Relaxed surfaces of BiNbReO6 (R3)

Miller indices refer to the conventional cell with roughly a = 5.6 Å, c = 13.7 Å. A slab's termination, or an adsorbate's site, needn't be the most stable one. Unless it was free, the lattice is the bulk crystal's, which may come from another functional.

A (01-15) slab (10 Bi, 10 Nb, 60 O and 10 Re atoms), relaxed in r2SCAN with the first 32 atoms held:
90
Lattice="9.7153 0 0 3.2144 10.7542 0 0 0 26.5202" pbc="T T F"
Bi 8.144 0.468 11.336
Bi 9.751 5.845 11.336
Nb 3.452 4.82 11.605
Nb 5.059 10.197 11.605
O 6.056 0.895 11.978
O 0.915 1.064 11.957
O 7.663 6.272 11.978
O 2.522 6.441 11.957
O 2.031 3.679 12.158
O 3.638 9.056 12.158
Re 10.02 2.836 12.653
Re 11.627 8.213 12.653
O 8.306 1.904 13.049
O 9.913 7.281 13.049
O 9.404 4.655 13.186
O 11.011 10.032 13.186
O 4.392 4.749 13.252
O 6 10.127 13.252
Bi 3.297 1.928 13.72
Bi 4.904 7.305 13.72
Nb 6.713 0.904 13.989
Nb 8.321 6.281 13.989
O 5.784 2.524 14.341
O 7.391 7.901 14.341
O 1.209 2.355 14.362
O 2.816 7.732 14.362
O 6.9 5.139 14.542
O 8.507 10.516 14.542
Re 5.174 4.297 15.036
Re 6.781 9.674 15.036
O 3.459 3.364 15.433
O 5.066 8.741 15.433
O 2.593 4.434 7.245
O 4.201 9.813 7.245
O 9.484 4.24 7.928
O 11.092 9.617 7.928
Re 10.972 5.187 8.242
Re 12.58 10.564 8.242
O 9.078 1.549 8.307
O 10.685 6.925 8.307
O 4.214 1.857 8.533
Bi 4.367 3.954 8.528
O 5.821 7.234 8.533
Bi 5.975 9.331 8.528
Nb 8.181 3.357 9.304
Nb 9.788 8.734 9.304
O 2.514 4.836 9.618
O 7.341 4.96 9.586
O 4.122 10.213 9.618
O 8.949 10.337 9.586
O 6.756 2.213 9.65
O 8.363 7.59 9.65
Re 4.967 1.352 10.243
Re 6.574 6.729 10.243
O 3.364 0.485 10.819
O 4.373 3.177 10.758
O 9.209 3.189 10.823
O 4.971 5.862 10.819
O 5.98 8.554 10.758
O 10.816 8.566 10.823
O 3.027 0.773 15.637
O 7.79 0.84 15.609
O 4.634 6.15 15.637
O 9.397 6.217 15.609
Bi 9.041 2.819 15.676
Bi 10.648 8.196 15.676
Nb 2.26 2.34 16.667
O 10.777 3.886 16.72
Nb 3.867 7.717 16.667
O 12.384 9.263 16.72
O 0.518 1.33 16.781
O 5.919 3.902 16.79
O 2.125 6.707 16.781
O 7.526 9.279 16.79
Re 8.612 0.291 17.503
Re 10.22 5.669 17.503
O 7.976 2.101 17.987
O 8.5 4.894 18.006
O 9.583 7.478 17.987
O 10.107 10.271 18.006
O 3.079 2.54 18.255
Nb 7.04 3.73 18.256
O 4.687 7.917 18.255
Nb 8.647 9.107 18.256
O 11.262 5.214 18.987
O 12.869 10.592 18.987
Bi 3.43 4.372 19.486
Bi 5.037 9.75 19.486
O 5.982 3.914 19.678
O 7.589 9.291 19.678

A (01-15) slab (10 Bi, 10 Nb, 60 O and 10 Re atoms, net moment 4 μB), relaxed in r2SCAN with the first 36 atoms held:
90
Lattice="9.7153 0 0 3.2144 10.7542 0 0 0 26.6996" pbc="T T F"
Bi 4.882 4.384 11.336
Bi 6.489 9.761 11.336
Nb 8.298 3.36 11.605
Nb 9.905 8.737 11.605
O 2.794 4.811 11.978
O 7.369 4.98 11.957
O 4.401 10.188 11.978
O 8.976 10.357 11.957
O 6.877 2.218 12.158
O 8.485 7.595 12.158
Re 5.151 1.376 12.653
Re 6.758 6.753 12.653
O 3.437 0.443 13.049
O 5.044 5.82 13.049
O 4.535 3.194 13.186
O 6.142 8.571 13.186
O 9.239 3.289 13.252
O 10.846 8.666 13.252
Bi 8.144 0.468 13.72
Bi 9.751 5.845 13.72
Nb 3.452 4.82 13.989
Nb 5.059 10.197 13.989
O 0.915 1.064 14.341
O 2.522 6.441 14.341
O 6.056 0.895 14.362
O 7.663 6.272 14.362
O 2.031 3.679 14.542
O 3.638 9.056 14.542
Re 10.02 2.836 15.036
Re 11.627 8.213 15.036
O 8.306 1.904 15.433
O 9.913 7.281 15.433
O 4.392 4.749 15.636
O 9.404 4.655 15.57
O 11.011 10.032 15.57
O 6 10.127 15.636
O 9.262 8.595 7.294
Bi 8.602 2.401 7.926
O 4.561 2.723 7.866
O 6.405 8.126 7.995
O 5.615 5.565 8.194
O 4.276 0.125 8.31
Re 7.805 9.169 8.263
Re 5.921 3.814 8.434
O 8.992 0.453 8.573
O 10.985 5.89 8.619
Bi 10.999 8.114 8.656
Nb 3.324 1.974 9.313
Nb 4.95 7.275 9.324
O 7.403 3.375 9.544
O 4.145 8.925 9.509
O 1.889 0.817 9.646
O 2.485 3.556 9.634
O 9.012 8.731 9.642
O 3.58 6.165 9.885
Re 1.7 5.292 10.303
Re 3.324 10.747 10.265
O 11.432 9.748 10.743
O 4.344 1.723 10.846
O 10.845 7.114 10.812
O 6.034 7.185 10.804
O 9.876 4.484 10.855
O 9.208 1.665 10.968
Bi 4.119 1.452 15.544
Bi 5.058 7.104 16.161
Nb 8.396 6.265 16.435
Nb 7.018 0.898 16.585
O 5.8 2.494 16.565
O 2.784 7.54 16.722
O 7.236 7.84 16.658
O 1.087 2.421 16.769
O 8.433 10.698 16.788
O 6.986 5.112 16.874
Re 5.351 4.234 17.515
Re 6.8 9.627 17.459
O 4.763 5.936 17.927
O 4.974 8.81 17.883
O 3.609 3.4 18.012
O 2.923 0.605 18.147
O 7.839 1.342 18.128
O 9.273 6.614 18.064
Nb 2.13 2.286 18.271
Nb 3.065 8.418 18.387
O 11.101 9.315 18.453
O 6.238 3.69 18.957
O 7.823 9.16 19.033
Bi 8.356 2.936 19.513
Bi 9.552 8.156 19.464
O 0.906 2.502 19.629
O 2.847 7.337 19.71

A (11-23) slab (10 Bi, 10 Nb, 60 O and 10 Re atoms), relaxed in r2SCAN with the first 36 atoms held:
90
Lattice="9.7153 0 0 3.1696 10.7263 0 0 0 26.6123" pbc="T T F"
Nb 6.621 4.19 11.593
Nb 8.206 9.553 11.593
O 6.629 0.12 12.052
O 8.214 5.483 12.052
O 2.858 2.709 12.17
O 4.443 8.072 12.17
O 7.562 2.693 12.285
O 9.147 8.056 12.285
Bi 3.205 4.898 12.381
Bi 4.79 10.261 12.381
Re 8.343 0.9 12.699
Re 9.928 6.263 12.699
O 10.832 4.522 13.055
O 12.417 9.886 13.055
O 10.069 1.725 13.222
O 5.692 4.619 13.195
O 11.654 7.088 13.222
O 7.277 9.982 13.195
Nb 1.775 2.74 13.983
Nb 3.36 8.103 13.983
O 3.367 4.033 14.442
O 4.952 9.396 14.442
O 7.727 1.258 14.56
O 9.312 6.621 14.56
O 2.716 1.242 14.675
O 4.3 6.606 14.675
Bi 8.074 3.447 14.771
Bi 9.659 8.81 14.771
Re 5.082 4.812 15.089
Re 6.666 10.175 15.089
O 5.986 3.072 15.445
O 7.571 8.435 15.445
O 5.223 0.275 15.612
O 10.561 3.169 15.585
O 6.808 5.638 15.612
O 12.146 8.532 15.585
O 7.767 4.602 7.014
O 9.349 9.964 7.018
Bi 1.801 2.483 7.244
Bi 3.384 7.846 7.243
O 1.521 0.4 7.655
O 3.107 5.763 7.655
O 10.503 4.517 8.102
O 12.086 9.882 8.105
O 9.516 2.262 8.308
Re 8.679 4.045 8.322
O 11.1 7.624 8.306
Re 10.263 9.406 8.323
O 3.484 2.447 8.54
O 5.067 7.809 8.54
Nb 2.104 5.713 9.25
Nb 0.52 0.352 9.25
O 7.571 3.668 9.757
O 9.155 9.02 9.756
Bi 6.781 1.125 9.92
Bi 8.365 6.49 9.922
O 1.761 1.364 10.214
O 2.593 4.153 10.176
O 3.344 6.728 10.214
O 4.178 9.517 10.176
Re 3.472 2.274 10.399
Re 5.056 7.637 10.398
O 4.362 0.645 10.642
O 5.945 6.009 10.643
O 8.789 0.782 10.683
O 10.373 6.145 10.682
O 5.121 3.265 10.849
O 6.706 8.628 10.849
Nb 6.572 1.309 16.408
Nb 8.157 6.672 16.408
O 8.278 2.696 16.816
O 9.862 8.059 16.816
O 4.299 4.896 16.885
O 5.884 10.26 16.885
O 9.211 5.208 17.014
O 10.796 10.571 17.014
Re 10.036 3.5 17.363
Re 11.62 8.863 17.363
O 0.97 1.737 17.945
O 2.554 7.1 17.945
O 5.628 1.633 18.018
O 7.213 6.996 18.018
Nb 1.662 0.077 18.253
Nb 3.247 5.44 18.253
O 1.729 4.294 18.448
O 3.314 9.657 18.448
O 2.941 0.332 19.63
Bi 4.313 2.006 19.575
O 4.526 5.695 19.629
Bi 5.897 7.369 19.574

A (02-21) slab (10 Bi, 10 Nb, 60 O and 10 Re atoms), relaxed in r2SCAN with the first 30 atoms held:
90
Lattice="9.6695 0 0 3.2448 10.745 0 0 0 26.7505" pbc="T T F"
Nb 8.398 3.311 11.533
Nb 10.02 8.683 11.533
O 10.255 4.227 11.894
O 11.877 9.6 11.894
O 4.613 1.316 12.169
O 9.545 1.661 12.185
O 6.235 6.688 12.169
O 11.167 7.033 12.185
Re 2.115 5.211 12.704
Re 3.737 10.584 12.704
O 2.853 3.397 13.107
O 4.475 8.769 13.107
O 7.798 3.702 13.291
O 9.42 9.075 13.291
Bi 6.433 0.963 13.401
Bi 8.055 6.336 13.401
O 2.093 0.715 13.482
O 3.715 6.087 13.482
Nb 3.565 1.838 13.93
Nb 5.187 7.211 13.93
O 5.421 2.754 14.291
O 7.044 8.127 14.291
O 4.712 0.188 14.582
O 11.072 5.216 14.566
O 6.334 5.561 14.582
O 12.694 10.588 14.566
Re 6.951 3.739 15.102
Re 8.573 9.111 15.102
O 7.689 1.924 15.504
O 9.312 7.297 15.504
O 9.091 2.481 7.202
O 10.715 7.849 7.202
O 1.692 0.776 7.917
O 3.315 6.148 7.917
Re 0.93 2.361 8.286
Bi 7.375 3.168 8.291
Re 2.554 7.734 8.287
Bi 8.999 8.538 8.288
O 2.228 3.616 8.427
O 3.851 8.989 8.424
O 6.409 1.359 8.58
O 8.032 6.731 8.579
Nb 3.864 4.697 9.324
Nb 5.487 10.07 9.324
O 3.783 0.336 9.585
O 9.164 2.874 9.569
O 5.406 5.707 9.583
O 10.787 8.245 9.569
O 4.583 3.039 9.738
O 6.206 8.411 9.738
Re 6.997 6.648 10.25
Re 5.374 1.276 10.251
O 7.735 4.887 10.728
O 9.358 10.259 10.727
O 2.945 5.146 10.864
O 4.567 10.517 10.864
O 6.915 2.204 11.073
O 8.539 7.576 11.072
Bi 1.714 2.348 11.161
Bi 3.337 7.72 11.161
O 3.027 2.179 15.719
O 4.65 7.552 15.718
Bi 3.182 4.87 15.805
Bi 4.804 10.242 15.805
O 8.519 4.627 15.944
O 10.142 10 15.944
Nb 8.356 0.377 16.38
Nb 9.978 5.75 16.38
O 0.606 1.278 16.611
O 2.229 6.651 16.611
O 6.039 3.769 16.826
O 7.661 9.142 16.826
O 1.472 4.1 16.967
O 3.095 9.472 16.968
Re 2.058 2.264 17.6
Re 3.68 7.637 17.6
O 2.803 0.47 18.102
O 7.931 1.043 18.085
O 4.425 5.842 18.103
O 9.553 6.416 18.085
O 3.681 3.075 18.393
Bi 8.549 3.061 18.431
Nb 5.191 4.148 18.422
O 5.304 8.447 18.393
Bi 10.171 8.433 18.431
Nb 6.814 9.52 18.422
O 0.826 2.455 19.059
O 2.448 7.828 19.059
O 6.6 3.734 19.553
O 8.222 9.107 19.553

A (01-12) slab (4 Bi, 4 Nb, 24 O and 4 Re atoms, net moment 1.1 μB), relaxed in r2SCAN with the first 15 atoms held:
36
Lattice="5.6268 0 0 0.0003 5.5916 0 0 0 30.6049" pbc="T T F"
O 4.107 1.937 13.163
Nb 5.624 3.08 13.229
Re 2.814 0.42 13.326
O 4.398 4.802 13.303
O 1.29 1.708 13.457
O 1.417 4.61 13.556
Bi 0.007 5.564 14.99
O 3.019 0.395 15.298
O 5.453 3.352 15.306
O 1.296 4.713 17.121
Nb 2.813 0.265 17.187
O 1.587 1.986 17.261
Re 0.003 3.197 17.284
O 4.106 4.484 17.416
O 4.233 1.794 17.515
O 5.591 3.108 7.431
Re 5.6 3.22 9.104
O 1.5 4.533 9.314
O 1.508 1.89 9.378
O 4.23 4.581 9.385
O 4.185 1.891 9.489
Nb 2.906 0.407 9.551
Bi 2.514 3.215 10.866
O 0.274 3.242 11.292
O 2.717 0.355 11.367
Bi 2.795 2.703 19.034
O 0.298 3.19 19.238
O 2.591 0.529 19.27
O 4.282 1.654 21.03
O 4.099 4.42 20.985
Nb 0.017 2.98 21.086
Re 2.854 0.252 21.284
O 1.515 1.837 21.4
O 1.281 4.703 21.476
O 3.429 0.147 23.04
Bi 5.515 5.145 23.251
